Relaxed structures from a DFT study of the hcp Ru(0001) / L10 TiAl(101) junction

They can include metastable forms and reference structures, such as a clean host or a free molecule. Learned potentials proposed many of the starting structures, and made any amorphous part.

The stack (10 Al, 20 Ru and 10 Ti atoms), relaxed in r2SCAN under constraints:
40
Lattice="5.5467 0 0 -2.8036 4.7858 0 0 0 33" pbc="T T F"
Ru -0.011 1.596 6.5
Ru 2.762 1.596 6.5
Ru -1.413 3.989 6.5
Ru 1.36 3.989 6.5
Ru -1.401 2.392 8.604
Ru 1.373 2.392 8.604
Ru -2.803 4.785 8.604
Ru -0.029 4.785 8.604
Ru -0.016 1.596 10.699
Ru 2.758 1.595 10.706
Ru -1.417 3.988 10.706
Ru 1.356 3.989 10.699
Ru 5.534 0.005 12.799
Ru 1.359 2.398 12.799
Ru 4.148 2.386 12.811
Ru -0.027 4.779 12.811
Ru -0.003 1.587 14.918
Ru 2.747 1.598 14.888
Ru -1.429 3.991 14.888
Ru 1.369 3.98 14.918
Ti 2.813 0.007 17.007
Ti -1.362 2.4 17.007
Al 1.415 2.388 16.998
Al -2.76 4.781 16.998
Ti 1.403 0.813 19.36
Al 4.175 0.813 19.352
Al 0 3.206 19.352
Ti 2.774 3.206 19.36
Ti 0.021 1.602 21.691
Al 2.798 1.6 21.687
Al -1.377 3.993 21.687
Ti 1.393 3.995 21.691
Ti -1.351 2.388 24.015
Al 1.422 2.388 24.015
Al -2.753 4.781 24.015
Ti 0.02 4.781 24.015
Ti 1.449 0.783 26.347
Al 4.222 0.783 26.347
Al 0.047 3.176 26.347
Ti 2.82 3.176 26.347

The stack (10 Al, 20 Ru and 10 Ti atoms), relaxed in r2SCAN under constraints:
40
Lattice="5.5467 0 0 -2.8036 4.7858 0 0 0 33" pbc="T T F"
Ru -0.011 1.596 6.5
Ru 2.762 1.596 6.5
Ru -1.413 3.989 6.5
Ru 1.36 3.989 6.5
Ru -1.401 2.392 8.604
Ru 1.373 2.392 8.604
Ru -2.803 4.785 8.604
Ru -0.029 4.785 8.604
Ru -0.016 1.596 10.706
Ru 2.759 1.597 10.696
Ru -1.416 3.99 10.696
Ru 1.355 3.989 10.706
Ru 2.758 0.008 12.798
Ru 1.377 2.388 12.809
Ru 4.13 2.401 12.798
Ru -2.799 4.781 12.809
Ru -0.029 1.604 14.887
Ru 2.776 1.586 14.925
Ru -1.399 3.979 14.925
Ru 1.342 3.997 14.887
Al -1.355 2.362 17.012
Ti 1.409 2.367 16.984
Ti -2.766 4.76 16.983
Al 0.016 4.755 17.012
Al 1.41 0.777 19.351
Ti 4.194 0.77 19.358
Ti 0.019 3.163 19.358
Al 2.782 3.17 19.351
Al 2.768 0 21.67
Ti 1.368 2.392 21.704
Al 4.14 2.392 21.67
Ti 2.739 4.785 21.704
Al -0.025 1.601 24.012
Ti 2.748 1.601 24.012
Ti -1.427 3.994 24.012
Al 1.347 3.994 24.012
Al 1.35 0.813 26.344
Ti 4.124 0.813 26.344
Ti -0.051 3.206 26.344
Al 2.722 3.206 26.344

The stack (10 Al, 20 Ru and 10 Ti atoms), relaxed in r2SCAN under constraints:
40
Lattice="5.5467 0 0 -2.8036 4.7858 0 0 0 33" pbc="T T F"
Ru -0.011 1.596 6.5
Ru 2.762 1.596 6.5
Ru -1.413 3.989 6.5
Ru 1.36 3.989 6.5
Ru -1.401 2.392 8.604
Ru 1.373 2.392 8.604
Ru -2.803 4.785 8.604
Ru -0.029 4.785 8.604
Ru -0.009 1.597 10.705
Ru 2.756 1.6 10.702
Ru -1.42 3.993 10.702
Ru 1.362 3.99 10.705
Ru -0.005 0.018 12.816
Ru 2.771 0.007 12.786
Ru -1.404 2.4 12.786
Ru 1.366 2.411 12.816
Ru -0.04 1.597 14.909
Ru 2.761 1.592 14.903
Ru -1.414 3.985 14.903
Ru 1.332 3.99 14.909
Ti 1.345 1.822 17.011
Al 4.14 1.898 17.028
Ti 2.717 4.215 17.011
Al -0.035 4.291 17.028
Al -0.014 1.09 19.372
Ti 2.778 1.107 19.37
Ti -1.397 3.5 19.37
Al 1.358 3.483 19.372
Al 1.366 0.309 21.7
Ti 4.138 0.305 21.707
Ti -0.037 2.698 21.707
Al 2.738 2.702 21.7
Ti 1.338 1.912 24.032
Al 4.111 1.912 24.032
Al -0.064 4.305 24.032
Ti 2.709 4.305 24.032
Al -0.06 1.124 26.363
Ti 2.713 1.124 26.363
Ti -1.462 3.517 26.363
Al 1.311 3.517 26.363

The stack (10 Al, 20 Ru and 10 Ti atoms), relaxed in r2SCAN under constraints:
40
Lattice="5.5467 0 0 -2.8036 4.7858 0 0 0 33" pbc="T T F"
Ru -0.011 1.596 6.5
Ru 2.762 1.596 6.5
Ru -1.413 3.989 6.5
Ru 1.36 3.989 6.5
Ru -1.401 2.392 8.604
Ru 1.373 2.392 8.604
Ru -2.803 4.785 8.604
Ru -0.029 4.785 8.604
Ru -0.012 1.591 10.706
Ru 2.755 1.598 10.701
Ru -1.42 3.991 10.701
Ru 1.359 3.984 10.706
Ru 1.353 2.386 12.816
Ru 4.134 2.388 12.785
Ru -0.041 4.781 12.785
Ru 2.724 4.778 12.816
Ru -0.03 1.625 14.912
Ru 2.766 1.591 14.903
Ru -1.409 3.983 14.903
Ru 1.341 4.018 14.912
Ti 0.516 0.33 16.996
Al 3.241 0.279 17.044
Al -0.935 2.671 17.044
Ti 1.888 2.723 16.996
Ti 3.225 1.846 19.372
Al 0.469 1.864 19.381
Ti -0.951 4.238 19.372
Al 1.841 4.257 19.381
Ti 0.529 0.241 21.727
Al 3.3 0.237 21.686
Al -0.875 2.63 21.686
Ti 1.901 2.634 21.727
Al 1.921 1.029 24.035
Ti 4.694 1.029 24.035
Ti 0.519 3.422 24.035
Al 3.292 3.422 24.035
Al 0.545 1.817 26.366
Ti 3.319 1.817 26.366
Ti -0.856 4.21 26.366
Al 1.917 4.21 26.366

The stack (10 Al, 20 Ru and 10 Ti atoms), relaxed in r2SCAN under constraints:
40
Lattice="5.5467 0 0 -2.8036 4.7858 0 0 0 33" pbc="T T F"
Ru -0.011 1.596 6.5
Ru 2.762 1.596 6.5
Ru -1.413 3.989 6.5
Ru 1.36 3.989 6.5
Ru -1.401 2.392 8.604
Ru 1.373 2.392 8.604
Ru -2.803 4.785 8.604
Ru -0.029 4.785 8.604
Ru -0.02 1.597 10.7
Ru 2.759 1.59 10.705
Ru -1.416 3.983 10.705
Ru 1.352 3.99 10.7
Ru 1.359 2.387 12.784
Ru 4.123 2.382 12.815
Ru -0.052 4.775 12.815
Ru 2.73 4.78 12.784
Ru -0.013 1.591 14.903
Ru 2.738 1.617 14.907
Ru -1.437 4.01 14.907
Ru 1.359 3.984 14.903
Al 0.414 0.246 17.03
Ti 3.244 0.305 17.007
Al 1.786 2.639 17.03
Ti -0.931 2.698 17.007
Ti 0.407 1.82 19.37
Al 3.187 1.846 19.368
Al -0.988 4.239 19.368
Ti 1.778 4.213 19.37
Al 4.562 1.049 21.7
Ti 1.791 1.052 21.705
Al 0.386 3.442 21.7
Ti 3.163 3.445 21.705
Al 0.392 0.264 24.03
Ti 3.166 0.264 24.03
Ti -1.009 2.657 24.03
Al 1.764 2.657 24.03
Ti 0.366 1.869 26.361
Al 3.139 1.869 26.361
Al -1.036 4.261 26.361
Ti 1.737 4.261 26.361

The stack (10 Al, 20 Ru and 10 Ti atoms, net moment 1.9 μB), relaxed in r2SCAN under constraints:
40
Lattice="5.5467 0 0 -2.8036 4.7858 0 0 0 33" pbc="T T F"
Ru -0.011 1.596 6.5
Ru 2.762 1.596 6.5
Ru -1.413 3.989 6.5
Ru 1.36 3.989 6.5
Ru -1.401 2.392 8.604
Ru 1.373 2.392 8.604
Ru -2.803 4.785 8.604
Ru -0.029 4.785 8.604
Ru -0.015 1.596 10.699
Ru 2.759 1.595 10.706
Ru -1.416 3.988 10.706
Ru 1.356 3.989 10.699
Ru 5.535 0.004 12.797
Ru -1.398 2.386 12.81
Ru 1.359 2.397 12.797
Ru -0.026 4.779 12.81
Ru -0.002 1.587 14.916
Ru 2.749 1.597 14.883
Ru -1.426 3.99 14.883
Ru 1.369 3.98 14.916
Ti 2.825 0.002 17.013
Ti -1.35 2.395 17.013
Al 1.426 2.384 16.996
Al -2.749 4.777 16.996
Ti 1.415 0.81 19.365
Al 4.189 0.808 19.358
Al 0.014 3.201 19.358
Ti 2.786 3.203 19.365
Ti 0.038 1.596 21.695
Al 2.813 1.596 21.695
Al -1.362 3.989 21.695
Ti 1.409 3.989 21.695
Ti -1.344 2.388 24.025
Al 1.429 2.388 24.025
Al -2.746 4.78 24.025
Ti 0.028 4.78 24.025
Ti 1.456 0.783 26.356
Al 4.229 0.783 26.356
Al 0.054 3.176 26.356
Ti 2.828 3.176 26.356

One of the parted halves (20 Ru atoms), relaxed in r2SCAN with the first 8 atoms held:
20
Lattice="5.5467 0 0 -2.8036 4.7858 0 0 0 33" pbc="T T F"
Ru -0.011 1.596 6.5
Ru 2.762 1.596 6.5
Ru -1.413 3.989 6.5
Ru 1.36 3.989 6.5
Ru -1.401 2.392 8.604
Ru 1.373 2.392 8.604
Ru -2.803 4.785 8.604
Ru -0.029 4.785 8.604
Ru -0.016 1.593 10.709
Ru 2.758 1.593 10.709
Ru -1.417 3.986 10.709
Ru 1.356 3.986 10.708
Ru -1.4 2.392 12.831
Ru 1.373 2.392 12.83
Ru -2.802 4.785 12.831
Ru -0.028 4.785 12.831
Ru -0.004 1.588 14.846
Ru 2.752 1.593 14.847
Ru -1.418 3.997 14.846
Ru 1.362 3.987 14.844

One of the parted halves (10 Al and 10 Ti atoms), relaxed in r2SCAN with the first 8 atoms held:
20
Lattice="5.5467 0 0 -2.8036 4.7858 0 0 0 33" pbc="T T F"
Ti -1.344 2.388 24.025
Al 1.429 2.388 24.025
Al -2.746 4.78 24.025
Ti 0.028 4.78 24.025
Ti 1.456 0.783 26.356
Al 4.229 0.783 26.356
Al 0.054 3.176 26.356
Ti 2.828 3.176 26.356
Al 5.514 0.048 16.954
Al 1.339 2.44 16.954
Ti 2.752 0.041 17.098
Ti -1.423 2.434 17.098
Ti 1.389 0.823 19.367
Al 4.167 0.819 19.355
Al -0.008 3.212 19.354
Ti 2.76 3.215 19.367
Ti 0.023 1.605 21.691
Al 2.797 1.604 21.693
Al -1.378 3.997 21.693
Ti 1.395 3.997 21.691

One of the parted halves (10 Al and 10 Ti atoms, net moment 6.4 μB), relaxed in r2SCAN with the first 8 atoms held:
20
Lattice="5.5467 0 0 -2.8036 4.7858 0 0 0 33" pbc="T T F"
Ti -1.344 2.388 24.025
Al 1.429 2.388 24.025
Al -2.746 4.78 24.025
Ti 0.028 4.78 24.025
Ti 1.456 0.783 26.356
Al 4.229 0.783 26.356
Al 0.054 3.176 26.356
Ti 2.828 3.176 26.356
Al 5.436 0.093 16.941
Al 1.261 2.486 16.941
Ti 2.677 0.086 17.128
Ti 4.048 2.479 17.128
Ti 1.396 0.82 19.374
Al 4.166 0.821 19.361
Al -0.009 3.214 19.361
Ti 2.768 3.213 19.374
Ti 0.025 1.604 21.695
Al 2.8 1.603 21.699
Al -1.375 3.996 21.699
Ti 1.397 3.997 21.694
